Relaxed structures from a DFT study of these cases:
- W on Ga's site with added H near the interface of amorphous HfO2 on amorphous InGa3Zn2O8
- W on Ga's site near the interface of amorphous HfO2 on amorphous InGa3Zn2O8

They can include metastable forms and reference structures, such as a clean host or a free molecule. Learned potentials proposed many of the starting structures, and made any amorphous part.

A periodic cell (Ga29HHf40In10O160WZn20, charge +3, net moment 1 μB), relaxed in r2SCAN:
261
Lattice="11 0 0 0 11 0 0 0 25.96" pbc="T T T"
Ga 0.82 4.984 0.191
O 0.589 1.327 0.469
Ga 1.867 9.414 0.558
O 4.249 10.956 0.625
O 4.557 5.784 0.759
O 0.695 8.033 0.78
Zn 4.826 1.828 0.946
O 10.191 5.886 0.916
O 3.449 8.452 1.004
In 9.764 2.461 1.111
O 7.777 9.826 1.332
Zn 7.325 0.812 1.629
O 1.769 5.69 1.682
O 7.289 6.01 1.704
Zn 6.989 8.001 1.702
In 9.873 9.955 1.714
Zn 2.641 3.84 1.914
Zn 5.75 4.559 1.899
O 1.043 10.341 2.038
O 3.186 1.958 2.103
O 6.253 2.646 2.092
Ga 4.478 9.791 2.089
Ga 1.43 1.3 2.187
O 0.715 3.098 2.426
Ga 0.458 6.999 2.381
O 9.342 0.861 2.545
Ga 8.991 5.582 2.501
In 3.519 6.697 2.508
O 9.676 7.988 2.471
O 8.907 3.719 2.563
O 5.811 0.099 2.784
O 5.261 8.102 2.887
O 4.091 4.595 3.061
O 10.632 5.772 3.539
O 1.767 7.892 3.517
O 3.39 10.317 3.498
Zn 7.501 2.901 3.589
Zn 4.124 1.156 3.705
Ga 0.23 4.089 3.908
Ga 1.573 9.858 3.865
O 1.199 0.859 4.133
O 8.243 6.203 4.235
Ga 6.752 10.759 4.285
In 9.112 8.103 4.473
O 10.358 9.794 4.53
In 10.04 0.9 4.604
Ga 5.652 7.967 4.707
O 7.208 9.04 4.664
Ga 3.497 4.463 4.827
O 3.656 6.444 4.779
O 10.187 3.009 5.036
O 6.529 3.724 4.996
O 1.674 4.463 5.013
O 7.955 0.943 5.085
O 3.684 2.466 5.106
Ga 7.253 5.29 5.443
Ga 2.544 7.773 5.494
O 5.517 0.326 5.582
O 1.745 9.397 5.704
O 6.18 6.67 5.857
O 4.356 8.592 5.945
In 1.978 1.525 6.043
Zn 5.222 2.923 6.235
O 9.867 7.841 6.531
Zn 0.021 9.619 6.526
O 10.98 0.679 6.705
Ga 4.564 10.217 6.729
Ga 7.141 0.595 6.814
Ga 10.416 3.377 6.808
Zn 4.576 6.484 6.84
O 4.07 4.525 6.861
Zn 1.593 5.128 6.888
O 10.543 5.238 6.958
O 8.039 5.1 7.222
O 2.204 6.942 7.218
O 3.117 0.192 7.346
O 1.229 3.117 7.31
O 6.409 2.153 7.524
W 9.235 6.512 7.6
O 8.504 10.667 7.775
O 9.324 2.492 7.949
O 6.029 10.323 7.918
O 7.727 7.528 8.159
Ga 9.962 0.725 8.317
O 0.401 9.839 8.591
Ga 7.492 9.318 8.737
In 7.649 3.43 8.792
O 4.483 6.582 8.764
Ga 2.217 10.398 8.769
Ga 4.142 4.558 8.893
Zn 5.415 1.349 9.013
Zn 1.691 2.671 9.087
O 3.768 2.741 9.129
Ga 2.668 7.164 9.081
O 9.982 6.508 9.205
O 3.253 8.983 9.402
O 5.989 4.544 9.491
O 2.406 5.338 9.611
O 1.929 0.801 9.9
In 6.218 6.593 9.983
Ga 10.716 9.087 10.14
O 9.889 0.803 10.195
O 7.029 1.888 10.151
O 6.322 8.796 10.237
O 8.895 9.212 10.171
O 4.683 0.337 10.409
O 1.061 7.682 10.367
H 0.638 6.812 10.547
Ga 4.633 9.551 10.649
O 8.717 4.017 10.652
O 0.882 3.103 10.756
Ga 9.344 5.726 10.874
Ga 8.214 0.786 11.041
In 3.511 1.877 11.111
O 7.968 6.817 11.101
Zn 0.635 0.691 11.268
Ga 1.761 4.686 11.387
O 10.979 5.517 11.612
Zn 7.148 3.326 11.714
O 3.458 3.912 11.677
Ga 7.787 8.72 11.669
O 5.122 6.555 11.772
O 0.31 9.682 11.851
In 10.191 3.028 12.137
O 7.518 10.561 12.207
O 4.337 9.178 12.379
O 8.331 1.936 12.543
Ga 4.694 4.973 12.488
Ga 1.122 8.108 12.627
O 2.049 6.445 12.783
O 2.901 0.995 12.851
O 0.09 1.297 13.004
O 5.96 3.78 13.044
Zn 5.609 7.872 13.182
O 1.206 3.813 13.27
O 10.514 7.513 13.397
O 7.499 8.129 13.36
Zn 10.383 10.438 13.475
Zn 3.434 10.23 13.64
O 9.567 4.294 13.682
Hf 0.158 5.577 13.825
Hf 7.39 0.769 14.126
Hf 1.827 2.122 14.117
O 2.094 8.665 14.146
O 4.219 5.284 14.277
Zn 8.909 7.559 14.551
Hf 3.122 6.92 14.711
O 8.874 10.646 14.728
O 5.733 1.862 14.928
O 4.884 7.896 14.966
O 0.324 10.524 15.141
Hf 5.315 3.819 15.172
O 6.133 10.445 15.216
O 8.561 2.12 15.297
O 1.575 5.693 15.292
O 3.187 2.915 15.429
O 3.058 10.855 15.421
O 7.054 4.897 15.575
O 9.987 5.919 15.562
Hf 8.893 4.133 15.713
O 0.705 1.962 15.771
Hf 9.996 0.83 16.087
O 7.983 7.811 16.195
Hf 1.517 9.407 16.204
Hf 4.734 0.594 16.297
Hf 6.181 8.731 16.389
O 2.667 7.637 16.614
O 10.947 8.055 16.774
O 10.954 4.032 16.961
Hf 0.599 6.125 17.031
Hf 1.897 2.992 17.17
O 5.285 4.007 17.171
O 4.783 9.809 17.517
O 10.021 10.381 17.537
O 5.465 7.208 17.612
O 6.081 1.212 17.695
O 8.431 4.299 17.679
O 3.537 1.781 17.825
Hf 6.792 5.588 17.83
Hf 9.096 8.483 17.812
O 9.593 1.843 17.863
O 2.151 10.071 17.926
O 2.143 4.85 17.983
O 7.383 9.617 17.976
Hf 3.652 8.104 18.427
O 1.1 1.79 18.619
O 8.197 6.818 18.732
Hf 5.297 2.813 18.844
Hf 10.078 3.649 18.852
O 10.744 5.756 18.883
O 1.678 7.564 19.058
Hf 10.177 0.467 19.247
Hf 6.562 0.019 19.306
Hf 2.72 0.486 19.328
O 6.13 4.731 19.491
O 3.842 6.423 19.628
O 10.106 8.4 19.591
O 6.978 2.114 19.871
Hf 1.796 5.654 19.906
O 4.687 0.96 19.997
O 3.473 9.451 20.04
O 8.462 10.831 20.134
O 0.843 10.761 20.187
O 0.758 3.929 20.323
O 8.888 4.509 20.259
O 4.175 3.447 20.434
O 9.927 2.1 20.466
Hf 9.448 6.475 20.453
Hf 0.906 8.764 20.548
O 6.214 9.787 20.939
O 2.4 1.582 21.16
Hf 4.745 5.342 21.16
Hf 7.636 3.316 21.323
O 0.391 6.764 21.302
O 8.1 7.692 21.375
Hf 0.62 2.341 21.531
O 2.68 5.617 21.735
Hf 8.153 9.643 21.813
Hf 4.434 9.075 21.854
O 10.312 9.49 21.945
Hf 4.238 2.033 22.003
O 6.628 4.936 22.022
O 5.298 7.199 22.006
O 2.32 8.451 22.084
O 9.101 5.682 22.537
O 4.294 10.997 22.535
O 6.246 2.184 22.563
O 4.235 3.989 22.901
O 8.742 2.79 22.96
Hf 7.221 6.712 22.964
Hf 1.66 6.794 23.051
O 0.573 3.492 23.176
O 0.451 0.986 23.276
O 7.085 8.791 23.433
O 8.703 10.745 23.506
Hf 10.717 10.188 23.746
Hf 9.728 4.339 23.851
O 0.397 8.25 23.969
O 4.186 8.933 24.023
O 3.195 1.774 24.067
Hf 7.141 2.238 24.426
O 3.092 6.322 24.425
O 0.305 5.828 24.497
O 5.789 5.985 24.501
Hf 3.943 10.887 24.545
Hf 1.294 2.171 24.728
O 6.123 0.34 24.756
Hf 4.168 4.49 24.767
O 8.429 6.873 24.759
O 1.91 10.4 24.985
O 8.082 4.004 25.056
Hf 7.512 9.921 25.099
O 5.467 3.044 25.422
Hf 10.239 7.421 25.398
Hf 4.581 7.475 25.357
O 9.689 9.491 25.52
O 10.736 3.526 25.564
O 2.381 3.84 25.706
Zn 7.308 5.597 25.779
O 8.271 1.311 25.926
O 6.202 8.466 25.926

A periodic cell (Ga29HHf40In10O160WZn20, charge +4), relaxed in r2SCAN:
261
Lattice="11 0 0 0 11 0 0 0 25.96" pbc="T T T"
O 6.235 8.448 0.014
Ga 0.82 4.982 0.15
O 0.576 1.362 0.475
Ga 1.821 9.418 0.594
O 4.313 10.931 0.638
O 4.555 5.794 0.735
Zn 4.821 1.822 0.904
O 10.234 5.921 0.959
O 0.485 8.17 0.972
O 3.402 8.442 1.003
In 9.761 2.492 1.111
O 7.72 10.02 1.259
Zn 7.308 0.897 1.634
O 1.812 5.71 1.624
O 7.233 5.909 1.711
Zn 7.095 8.042 1.743
In 9.806 9.912 1.71
Zn 5.757 4.524 1.822
Zn 2.642 3.826 1.861
O 3.175 1.938 2.07
O 6.26 2.619 2.111
Ga 4.532 9.769 2.092
O 1.016 10.378 2.056
Ga 1.406 1.313 2.183
O 0.735 3.14 2.43
Ga 0.556 6.901 2.374
O 9.059 7.965 2.386
O 9.378 0.871 2.53
Ga 8.939 5.657 2.502
In 3.586 6.715 2.461
O 8.965 3.767 2.614
O 5.8 0.107 2.865
O 5.333 8.133 2.871
O 4.098 4.579 2.999
O 1.752 7.87 3.516
O 3.402 10.272 3.494
Zn 4.146 1.126 3.636
Zn 7.493 3.012 3.579
O 10.573 5.875 3.562
Ga 1.601 9.818 3.816
Ga 0.201 4.15 3.883
O 1.17 0.821 4.128
O 8.177 6.152 4.345
Ga 6.701 10.715 4.367
In 8.95 8.098 4.467
O 10.244 9.734 4.495
In 10.015 0.881 4.559
O 3.835 6.636 4.639
Ga 3.517 4.377 4.716
Ga 5.477 7.874 4.766
O 7.062 8.99 4.839
O 1.698 4.599 4.904
O 10.221 3.011 5.013
O 6.492 3.708 5.035
O 7.961 0.89 5.11
O 3.65 2.373 5.05
Ga 7.136 5.288 5.529
Ga 2.596 7.792 5.514
O 5.524 0.37 5.678
O 1.701 9.386 5.668
In 2.009 1.385 5.992
O 6.147 6.704 6.117
O 4.326 8.623 6.073
Zn 5.152 2.865 6.261
O 4.003 4.524 6.538
O 9.878 7.77 6.497
Zn 10.972 9.61 6.462
O 10.97 0.702 6.666
Ga 7.158 0.64 6.846
Ga 10.529 3.219 6.778
Ga 4.605 10.232 6.822
Zn 1.905 4.973 6.87
O 10.688 5.141 6.973
Zn 4.476 6.357 7.042
O 1.337 3.04 7.239
O 2.326 6.875 7.216
O 3.104 0.173 7.348
O 8.093 5.108 7.266
H 7.012 7.377 7.277
O 6.433 2.21 7.548
W 9.45 6.352 7.518
O 8.535 10.68 7.756
O 9.395 2.489 7.97
O 7.653 7.564 8.039
O 6.069 10.374 7.988
Ga 10.011 0.674 8.332
O 0.359 9.829 8.521
In 7.706 3.416 8.84
Ga 7.531 9.361 8.751
Ga 2.204 10.341 8.753
O 4.441 6.446 8.982
Zn 5.432 1.426 9.072
Zn 1.716 2.708 9.052
O 3.802 2.792 9.112
O 9.991 6.555 9.173
Ga 2.558 7.153 9.205
O 3.331 8.969 9.299
Ga 4.145 4.567 9.572
O 2.282 5.312 9.635
O 6.099 4.532 9.702
O 1.838 0.756 9.823
In 6.278 6.615 10.069
Ga 10.767 8.982 10.099
O 8.934 9.201 10.095
O 9.907 0.856 10.188
O 7.057 1.879 10.164
O 6.362 8.805 10.227
O 4.577 0.368 10.351
O 1.14 7.765 10.434
O 8.785 4.022 10.632
Ga 4.663 9.586 10.6
O 1.218 3.019 10.851
Ga 9.443 5.733 10.892
Ga 8.259 0.815 11.063
In 3.344 1.888 11.081
O 8.082 6.847 11.069
Zn 0.614 0.564 11.263
O 3.703 4.084 11.453
Ga 1.825 4.763 11.472
Zn 7.206 3.367 11.73
O 10.937 5.192 11.708
Ga 7.876 8.745 11.656
O 5.218 6.6 11.858
O 0.184 9.653 11.853
In 10.293 3.017 12.142
O 7.567 10.562 12.184
O 4.399 9.208 12.331
Ga 1.116 7.979 12.436
O 8.376 1.957 12.553
Ga 4.83 5.022 12.589
O 2.075 6.313 12.728
O 2.983 0.996 12.857
O 0.141 1.271 12.984
O 6.068 3.81 13.118
Zn 5.684 7.988 13.206
O 1.388 3.757 13.329
O 10.538 7.353 13.292
O 7.586 8.137 13.338
Zn 10.369 10.398 13.48
Zn 3.408 10.175 13.593
O 9.688 4.134 13.819
Hf 0.202 5.484 13.879
O 2.077 8.593 14.003
Hf 7.398 0.787 14.14
Hf 1.863 2.024 14.171
O 4.214 5.245 14.318
Zn 8.965 7.504 14.541
Hf 3.133 6.93 14.686
O 8.874 10.649 14.726
O 5.741 1.862 14.94
O 4.894 7.898 14.95
O 0.33 10.524 15.127
Hf 5.341 3.807 15.226
O 6.124 10.449 15.208
O 8.525 2.098 15.346
O 1.609 5.704 15.326
O 3.039 10.831 15.37
O 3.233 2.826 15.481
O 7.078 4.889 15.648
O 9.992 5.92 15.576
O 0.703 1.948 15.813
Hf 8.926 4.101 15.783
Hf 9.991 0.817 16.094
O 8.004 7.85 16.163
Hf 1.527 9.409 16.192
Hf 4.706 0.603 16.282
Hf 6.188 8.739 16.391
O 2.7 7.671 16.581
O 10.959 8.059 16.767
O 10.949 4.041 16.973
Hf 0.603 6.133 17.053
Hf 1.898 2.985 17.195
O 5.271 4.016 17.212
O 4.756 9.8 17.499
O 10.003 10.38 17.537
O 5.481 7.203 17.61
O 6.05 1.2 17.689
O 8.438 4.283 17.744
Hf 9.093 8.484 17.801
O 3.52 1.765 17.852
O 9.606 1.849 17.866
Hf 6.801 5.571 17.857
O 2.102 10.104 17.911
O 2.143 4.845 17.999
O 7.37 9.611 17.979
Hf 3.669 8.088 18.415
O 1.093 1.817 18.66
O 8.209 6.819 18.725
Hf 5.282 2.799 18.862
Hf 10.097 3.649 18.885
O 10.756 5.754 18.903
O 1.689 7.551 19.035
Hf 10.17 0.468 19.248
Hf 6.556 0.019 19.303
Hf 2.71 0.485 19.343
O 6.164 4.694 19.533
O 3.856 6.411 19.624
O 10.119 8.406 19.583
O 6.976 2.097 19.854
Hf 1.806 5.65 19.92
O 4.68 0.958 20.012
O 3.45 9.444 20.027
O 8.459 10.826 20.132
O 0.827 10.767 20.206
O 8.918 4.521 20.302
O 4.159 3.454 20.441
O 0.768 3.936 20.358
O 9.924 2.098 20.468
Hf 9.456 6.496 20.462
Hf 0.92 8.766 20.527
O 6.2 9.797 20.935
O 2.398 1.573 21.174
Hf 4.747 5.349 21.173
Hf 7.605 3.336 21.291
O 0.404 6.785 21.307
O 8.077 7.706 21.354
Hf 0.617 2.328 21.533
O 2.691 5.649 21.751
Hf 4.428 9.089 21.849
Hf 8.14 9.651 21.812
Hf 4.233 2.038 22.01
O 6.629 4.956 22.041
O 5.289 7.215 22
O 10.302 9.456 21.969
O 2.311 8.483 22.096
O 4.282 0.004 22.547
O 6.236 2.206 22.545
O 9.115 5.746 22.55
O 8.728 2.819 22.93
O 4.23 3.997 22.906
Hf 7.219 6.734 22.957
Hf 1.663 6.829 23.059
O 0.576 3.486 23.18
O 0.45 0.977 23.284
O 7.062 8.804 23.432
O 8.689 10.764 23.499
Hf 10.695 10.189 23.748
Hf 9.725 4.352 23.816
O 4.197 8.947 24.029
O 3.194 1.782 24.09
O 0.443 8.283 24.063
Hf 7.143 2.295 24.41
O 3.081 6.345 24.443
O 0.289 5.855 24.497
O 5.777 6.012 24.484
Hf 3.941 10.896 24.557
O 6.112 0.397 24.743
Hf 1.285 2.17 24.723
Hf 4.155 4.522 24.761
O 8.42 6.908 24.776
O 8.069 4.07 25.006
O 1.921 10.419 25.04
Hf 7.484 9.964 25.088
Hf 10.208 7.43 25.416
Hf 4.604 7.502 25.354
O 5.466 3.098 25.462
O 9.644 9.496 25.51
O 10.716 3.55 25.553
O 2.373 3.848 25.702
Zn 7.285 5.637 25.77
O 8.276 1.429 25.907

A periodic cell (Ga29HHf40In10O160WZn20, charge +4), relaxed in r2SCAN:
261
Lattice="11 0 0 0 11 0 0 0 25.96" pbc="T T T"
O 6.226 8.482 0.024
Ga 0.829 4.989 0.13
O 0.586 1.381 0.45
Ga 1.815 9.424 0.572
O 4.289 10.928 0.637
O 4.554 5.795 0.722
Zn 4.843 1.806 0.908
O 10.268 5.92 0.944
O 0.451 8.206 1.024
O 3.39 8.44 0.986
In 9.764 2.504 1.09
O 7.754 10.009 1.304
O 1.834 5.714 1.6
Zn 7.346 0.893 1.667
O 7.2 5.859 1.722
Zn 7.055 8.027 1.739
Zn 2.642 3.826 1.849
Zn 5.74 4.497 1.803
In 9.821 9.878 1.801
O 1.064 10.415 2.017
O 3.19 1.943 2.067
O 6.291 2.607 2.11
Ga 4.499 9.769 2.095
Ga 1.421 1.324 2.156
O 0.748 3.144 2.411
Ga 0.598 6.89 2.372
O 8.963 7.829 2.35
O 9.357 0.928 2.516
Ga 8.945 5.732 2.478
In 3.603 6.705 2.455
O 9.034 3.827 2.612
O 5.785 0.092 2.858
O 5.307 8.124 2.873
O 4.097 4.567 2.993
Zn 7.527 3.106 3.532
O 1.805 7.859 3.498
O 3.38 10.263 3.51
Zn 4.131 1.109 3.64
O 10.591 5.91 3.563
Ga 0.149 4.147 3.844
Ga 1.554 9.815 3.786
O 1.155 0.823 4.122
O 10.264 9.701 4.102
O 8.225 6.129 4.424
In 8.964 8.086 4.436
Ga 6.692 10.69 4.355
In 10.014 0.851 4.536
O 3.836 6.599 4.65
Ga 3.492 4.364 4.703
Ga 5.467 7.86 4.765
O 7.063 8.961 4.821
O 1.668 4.57 4.884
O 3.631 2.362 5.047
O 10.204 2.991 4.998
O 6.52 3.693 5.034
O 7.991 0.782 5.141
Ga 2.579 7.781 5.472
Ga 7.12 5.283 5.555
O 1.619 9.343 5.63
O 5.515 0.374 5.659
In 1.976 1.388 5.983
O 4.29 8.636 6.026
O 6.123 6.701 6.135
Zn 5.152 2.846 6.23
O 3.983 4.499 6.53
O 9.877 7.854 6.486
O 10.929 0.606 6.646
Zn 0.031 9.563 6.614
Ga 10.492 3.279 6.748
Ga 7.145 0.616 6.846
Zn 1.887 4.973 6.836
Ga 4.586 10.235 6.792
O 10.662 5.189 6.91
Zn 4.439 6.336 7.028
O 1.287 3.031 7.232
O 2.316 6.873 7.202
O 3.071 0.151 7.326
O 8.087 5.123 7.291
H 6.992 7.384 7.261
O 6.426 2.2 7.537
W 9.428 6.398 7.483
O 8.515 10.692 7.802
O 9.393 2.508 7.948
O 7.654 7.581 8.007
O 6.051 10.347 7.958
Ga 9.988 0.706 8.324
O 0.401 9.818 8.576
In 7.693 3.416 8.834
Ga 7.522 9.361 8.756
Ga 2.24 10.358 8.794
Zn 1.692 2.737 9.049
O 4.43 6.44 8.975
Zn 5.418 1.435 9.061
O 3.784 2.796 9.107
O 9.981 6.555 9.133
Ga 2.546 7.148 9.203
O 3.33 8.956 9.322
Ga 4.132 4.569 9.567
O 2.267 5.31 9.63
O 6.088 4.528 9.702
O 1.827 0.784 9.825
In 6.262 6.61 10.07
Ga 10.77 8.979 10.128
O 8.939 9.191 10.101
O 9.899 0.87 10.181
O 7.042 1.878 10.159
O 6.363 8.802 10.222
O 4.536 0.357 10.303
O 1.129 7.746 10.45
O 8.78 4.018 10.621
Ga 4.67 9.584 10.606
O 1.198 3.033 10.85
Ga 9.437 5.728 10.873
O 8.077 6.842 11.046
Ga 8.252 0.82 11.059
In 3.335 1.896 11.073
Zn 0.602 0.579 11.26
O 3.693 4.092 11.45
Ga 1.814 4.77 11.476
Zn 7.2 3.375 11.726
O 10.926 5.208 11.708
Ga 7.879 8.743 11.654
O 5.209 6.608 11.861
O 0.197 9.665 11.863
In 10.289 3.024 12.151
O 7.563 10.562 12.176
O 4.427 9.234 12.343
Ga 1.121 7.983 12.446
O 8.368 1.962 12.548
Ga 4.821 5.026 12.589
O 2.074 6.314 12.734
O 2.989 1.009 12.852
O 0.139 1.276 12.988
O 6.059 3.813 13.114
Zn 5.69 7.99 13.214
O 1.378 3.761 13.328
O 10.544 7.369 13.305
O 7.594 8.126 13.33
Zn 10.369 10.404 13.484
Zn 3.414 10.189 13.596
O 9.679 4.145 13.82
Hf 0.196 5.492 13.882
O 2.089 8.603 14.003
Hf 7.392 0.796 14.141
Hf 1.866 2.029 14.177
O 4.213 5.253 14.319
Zn 8.97 7.516 14.551
Hf 3.131 6.934 14.692
O 8.87 10.659 14.722
O 5.736 1.869 14.946
O 4.895 7.901 14.954
O 0.323 10.529 15.133
Hf 5.338 3.814 15.23
O 6.122 10.455 15.207
O 8.519 2.106 15.344
O 1.604 5.711 15.327
O 3.026 10.863 15.363
O 3.225 2.848 15.482
O 7.074 4.897 15.647
O 9.987 5.93 15.579
O 0.699 1.958 15.813
Hf 8.921 4.11 15.786
Hf 9.986 0.827 16.093
O 8.004 7.869 16.166
Hf 1.526 9.419 16.195
Hf 4.704 0.605 16.29
Hf 6.183 8.746 16.395
O 2.692 7.676 16.585
O 10.955 8.073 16.773
O 10.948 4.053 16.975
Hf 0.601 6.146 17.058
Hf 1.893 2.999 17.197
O 5.27 4.023 17.215
O 4.736 9.8 17.478
O 9.986 10.393 17.538
O 5.478 7.209 17.612
O 6.046 1.198 17.697
O 8.434 4.295 17.745
Hf 9.085 8.498 17.81
O 3.519 1.776 17.852
O 9.605 1.864 17.862
Hf 6.798 5.58 17.863
O 2.091 10.121 17.911
O 2.14 4.86 18
O 7.356 9.617 17.994
Hf 3.664 8.094 18.419
O 1.09 1.825 18.66
O 8.203 6.83 18.729
Hf 5.281 2.806 18.865
Hf 10.094 3.663 18.887
O 10.751 5.769 18.904
O 1.687 7.566 19.043
Hf 10.172 0.483 19.245
Hf 6.566 0.035 19.324
Hf 2.71 0.496 19.346
O 6.164 4.703 19.537
O 3.855 6.422 19.628
O 10.113 8.421 19.591
O 6.979 2.11 19.854
Hf 1.804 5.663 19.925
O 4.682 0.969 20.015
O 3.461 9.457 20.021
O 8.469 10.838 20.145
O 0.825 10.779 20.212
O 8.916 4.534 20.304
O 4.162 3.466 20.444
O 0.767 3.947 20.351
O 9.921 2.113 20.463
Hf 9.451 6.51 20.467
Hf 0.91 8.779 20.538
O 6.21 9.818 20.958
O 2.399 1.587 21.169
Hf 4.747 5.362 21.18
Hf 7.601 3.352 21.294
O 0.401 6.794 21.312
O 8.077 7.726 21.36
Hf 0.615 2.337 21.528
O 2.691 5.66 21.754
Hf 4.428 9.101 21.846
Hf 8.152 9.668 21.835
Hf 4.232 2.049 22.014
O 6.629 4.97 22.046
O 5.295 7.231 22.003
O 10.312 9.458 21.995
O 2.309 8.496 22.094
O 4.279 0.014 22.543
O 6.236 2.212 22.546
O 9.111 5.763 22.548
O 8.726 2.834 22.927
O 4.235 4.011 22.907
Hf 7.226 6.75 22.965
Hf 1.663 6.841 23.064
O 0.573 3.503 23.166
O 0.45 0.99 23.273
O 7.098 8.815 23.463
O 8.702 10.787 23.517
Hf 9.723 4.367 23.814
Hf 10.71 10.201 23.775
O 4.203 8.956 24.021
O 3.201 1.791 24.081
O 0.46 8.293 24.095
Hf 7.146 2.294 24.411
O 3.085 6.356 24.439
O 0.288 5.868 24.485
O 5.785 6.027 24.485
Hf 3.942 10.904 24.553
Hf 1.289 2.187 24.706
O 6.107 0.404 24.754
Hf 4.161 4.533 24.765
O 8.428 6.89 24.79
O 8.078 4.061 25.019
O 1.913 10.42 25.014
Hf 7.507 9.991 25.121
Hf 4.606 7.515 25.348
Hf 10.205 7.441 25.433
O 5.47 3.106 25.472
O 10.72 3.56 25.537
O 9.65 9.503 25.531
O 2.377 3.856 25.688
Zn 7.28 5.625 25.778
O 8.274 1.411 25.897
